Relaxed structures: P-3m1 La2O3(0001) on R-3m KHoS2(0001)

2 cells of La2O3(0001) on 2 of KHoS2(0001), with [11-20] along [11-20]; the film is strained by +1.9% and +1.9% in the plane and −2.5% along its normal. The learned potential PET-MAD placed the film on the substrate, for up to three pairs of terminations. DFT then relaxed up to 6 Å on each side of the interface, with the rest of the substrate held and the rest of the film rigid, and the same atoms of each slab alone.

The interface (6 Ho, 6 K, 12 La, 18 O and 12 S atoms), relaxed in r2SCAN+rVV10:
54
Lattice="-1.9998 3.4637 0 -5.9993 -3.4637 0 0 0 53.76" pbc="T T F"
K -4.024 -0.015 7.323
S -5.997 -1.152 9.208
S -2.006 -1.157 9.173
Ho -4.02 -2.32 10.703
Ho -1.986 1.16 10.661
S -3.986 0.01 12.182
S -0.015 -0.007 12.183
K -5.999 -1.155 14.317
K -2 -1.155 14.317
S -4 -2.309 16.478
S -2 1.155 16.478
Ho -4 0 17.953
Ho 0 0 17.953
S -5.999 -1.155 19.428
S -2 -1.155 19.428
K -4 -2.309 21.589
K -2 1.155 21.589
S -2.003 3.459 23.733
S -3.986 0.005 23.766
Ho -6.019 -1.17 25.212
Ho -3.97 2.322 25.239
S -6.023 1.137 26.652
S -1.964 1.172 26.752
K -4.053 -0.037 28.44
O -3.843 2.393 30.326
O -5.683 -0.985 30.616
La -1.753 1.297 30.784
La -5.724 1.3 31.224
O -7.857 0.059 32.448
O -3.607 0.22 32.434
La -5.809 -1.057 33.883
La -3.704 2.466 33.857
O -5.779 1.269 34.403
O -1.73 1.296 34.569
O -5.753 -1.026 36.292
O -3.753 2.438 36.292
La -5.752 1.284 36.917
La -1.752 1.284 36.917
O -7.753 0.127 38.367
O -3.754 0.127 38.367
La -5.751 -1.024 39.815
La -3.751 2.439 39.815
O -5.75 1.284 40.444
O -1.75 1.284 40.444
O -5.751 -1.023 42.206
O -3.751 2.44 42.206
La -5.754 1.283 42.849
La -1.754 1.283 42.849
O -7.749 0.136 44.294
O -3.75 0.136 44.294
La -5.752 -1.022 45.792
La -3.752 2.441 45.792
O -5.749 1.287 46.376
O -1.75 1.287 46.376

The strained slab of P-3m1 La2O3(0001) alone (12 La and 18 O atoms), relaxed in r2SCAN+rVV10:
30
Lattice="-1.9998 3.4637 0 -5.9993 -3.4637 0 0 0 30.24" pbc="T T F"
O -3.748 2.436 7.208
O -5.735 -1.017 7.274
La -5.729 1.299 7.803
La -1.753 1.274 7.791
O -3.705 0.147 9.242
O -7.783 0.116 9.275
La -5.761 -1.034 10.688
La -3.741 2.444 10.694
O -5.755 1.279 11.301
O -1.747 1.286 11.332
O -5.752 -1.027 13.105
O -3.752 2.437 13.105
La -5.75 1.282 13.73
La -1.75 1.282 13.73
O -7.752 0.126 15.181
O -3.752 0.126 15.181
La -5.749 -1.026 16.628
La -3.749 2.438 16.628
O -5.748 1.283 17.257
O -1.749 1.283 17.257
O -5.749 -1.025 19.019
O -3.749 2.439 19.019
La -5.752 1.282 19.662
La -1.753 1.282 19.662
O -7.747 0.135 21.107
O -3.748 0.135 21.107
La -5.75 -1.024 22.606
La -3.751 2.44 22.606
O -5.747 1.286 23.189
O -1.748 1.286 23.189
